Relaxed crystal structures

BaMn6O12 (C2/m), relaxed in r2SCAN+U:
{"group": "C2/m", "cell": {"a": 13.863, "b": 8.613, "c": 9.689, "beta": 132.94}, "sites": [["Ba", "4g", 0, 0.2198, 0], ["Mn", "4i", 0.157, 0, 0.8126], ["Mn", "4i", 0.3529, 0, 0.5163], ["Mn", "8j", 0.1447, 0.1649, 0.4717], ["Mn", "8j", 0.1675, 0.336, 0.8193], ["O", "4i", 0.1427, 0, 0.5923], ["O", "4i", 0.1399, 0, 0.3346], ["O", "4i", 0.206, 0, 0.0758], ["O", "4i", 0.4468, 0, 0.2716], ["O", "8j", 0.0416, 0.1756, 0.7286], ["O", "8j", 0.1531, 0.3261, 0.6125], ["O", "8j", 0.1654, 0.3369, 0.3623], ["O", "8j", 0.2096, 0.3359, 0.0563]]}

MnHf(BO3)2 (R-3), relaxed in r2SCAN+U:
{"group": "R-3", "cell": {"a": 4.819, "c": 15.402}, "sites": [["Mn", "3a", 0, 0, 0], ["Hf", "3b", 0, 0, 0.5], ["B", "6c", 0, 0, 0.248], ["O", "18f", 0.2775, -0.0158, 0.2473]]}

CdMnTeO6 (P312), relaxed in r2SCAN+U:
{"group": "P312", "cell": {"a": 5.053, "c": 4.854}, "sites": [["Cd", "1a", 0, 0, 0], ["Mn", "1d", "1/3", "2/3", 0.5], ["Te", "1f", "2/3", "1/3", 0.5], ["O", "6l", 0.3678, -0.0036, 0.2831]]}

MnAu2TeO6 (C2), relaxed in r2SCAN+U:
{"group": "C2", "cell": {"a": 5.212, "b": 8.775, "c": 6.395, "beta": 105.96}, "sites": [["Mn", "2a", 0, 0.3333, 0], ["Te", "2a", 0, 0.6557, 0], ["Au", "2b", 0, 0.1703, 0.5], ["Au", "2b", 0, 0.8171, 0.5], ["O", "4c", 0.8723, 0.1813, 0.1697], ["O", "4c", 0.8699, 0.8106, 0.168], ["O", "4c", 0.4405, -0.0079, 0.1763]]}

LaMn2AuTe2O12 (P-1), relaxed in r2SCAN+U:
{"group": "P-1", "cell": {"a": 5.088, "b": 5.12, "c": 10.996, "alpha": 85.42, "beta": 99.56, "gamma": 120.11}, "sites": [["La", "1a", 0, 0, 0], ["Au", "1b", 0, 0, 0.5], ["Mn", "2i", 0.4133, 0.6613, 0.2418], ["Te", "2i", 0.7518, 0.3391, 0.245], ["O", "2i", 0.4296, 0.0019, 0.142], ["O", "2i", 0.0457, 0.3765, 0.1395], ["O", "2i", 0.6699, 0.621, 0.138], ["O", "2i", 0.7441, -0.0056, 0.3363], ["O", "2i", 0.1266, 0.6286, 0.3362], ["O", "2i", 0.4873, 0.3795, 0.3356]]}

CoMn2AuO6 (C2/m), relaxed in r2SCAN+U:
{"group": "C2/m", "cell": {"a": 4.945, "b": 8.589, "c": 6.227, "beta": 106.07}, "sites": [["Co", "2a", 0, 0, 0], ["Mn", "4g", 0, 0.3273, 0], ["Au", "2d", 0, 0.5, 0.5], ["O", "4i", 0.3917, 0, 0.1648], ["O", "8j", 0.8881, 0.1671, 0.1591]]}

Mn2AuInTe2O12 (P-1), relaxed in r2SCAN+U:
{"group": "P-1", "cell": {"a": 5.065, "b": 5.09, "c": 10.263, "alpha": 85.42, "beta": 99.31, "gamma": 120.11}, "sites": [["In", "1a", 0, 0, 0], ["Au", "1b", 0, 0, 0.5], ["Mn", "2i", 0.4022, 0.6615, 0.2287], ["Te", "2i", 0.7398, 0.3384, 0.2297], ["O", "2i", 0.3986, 0.0022, 0.1243], ["O", "2i", 0.0359, 0.3541, 0.1225], ["O", "2i", 0.6845, 0.6452, 0.1214], ["O", "2i", 0.7231, -0.0069, 0.3308], ["O", "2i", 0.1144, 0.6219, 0.3298], ["O", "2i", 0.4809, 0.3847, 0.329]]}

LaMn2AuTe2O12 (P-1), relaxed in r2SCAN+U:
{"group": "P-1", "cell": {"a": 5.315, "b": 5.292, "c": 9.954, "alpha": 95.54, "beta": 83.52, "gamma": 123.27}, "sites": [["La", "1a", 0, 0, 0], ["Au", "1b", 0, 0, 0.5], ["Mn", "2i", 0.2892, 0.6762, 0.2615], ["Te", "2i", 0.6119, 0.3347, 0.2606], ["O", "2i", 0.3524, 0.0188, 0.1395], ["O", "2i", 0.965, 0.3798, 0.1546], ["O", "2i", 0.6046, 0.6233, 0.1593], ["O", "2i", 0.2904, 0.3399, 0.3727], ["O", "2i", 0.9428, 0.6562, 0.3688], ["O", "2i", 0.5672, 0.0209, 0.3594]]}

LaMn2AuTe2O12 (C2/c), relaxed in r2SCAN+U:
{"group": "C2/c", "cell": {"a": 5.045, "b": 9.328, "c": 19.757, "beta": 91.05}, "sites": [["Au", "4a", 0, 0, 0], ["La", "4e", 0, 0.0643, 0.25], ["Mn", "8f", 0.4836, 0.2243, 0.1188], ["Te", "8f", 0.4736, 0.8922, 0.1199], ["O", "8f", 0.1898, 0.8788, 0.1816], ["O", "8f", 0.6737, 0.7509, 0.172], ["O", "8f", 0.6153, 0.0538, 0.1698], ["O", "8f", 0.3139, 0.041, 0.0638], ["O", "8f", 0.8006, 0.8742, 0.0658], ["O", "8f", 0.295, 0.7461, 0.0702]]}
